Relaxed crystal structures

KYSn (P4/nmm), relaxed in r2SCAN:
{"group": "P4/nmm", "origin": 2, "cell": {"a": 5.43, "c": 8.107}, "sites": [["Y", "2a", 0.75, 0.25, 0], ["Sn", "2c", 0.25, 0.25, 0.1827], ["K", "2c", 0.25, 0.25, 0.6275]]}

CsLuSn (P4/nmm), relaxed in r2SCAN:
{"group": "P4/nmm", "origin": 2, "cell": {"a": 5.317, "c": 8.9}, "sites": [["Lu", "2a", 0.75, 0.25, 0], ["Sn", "2c", 0.25, 0.25, 0.1684], ["Cs", "2c", 0.25, 0.25, 0.6301]]}

RbLuSn (P4/nmm), relaxed in r2SCAN:
{"group": "P4/nmm", "origin": 2, "cell": {"a": 5.286, "c": 8.492}, "sites": [["Lu", "2a", 0.75, 0.25, 0], ["Sn", "2c", 0.25, 0.25, 0.1779], ["Rb", "2c", 0.25, 0.25, 0.632]]}
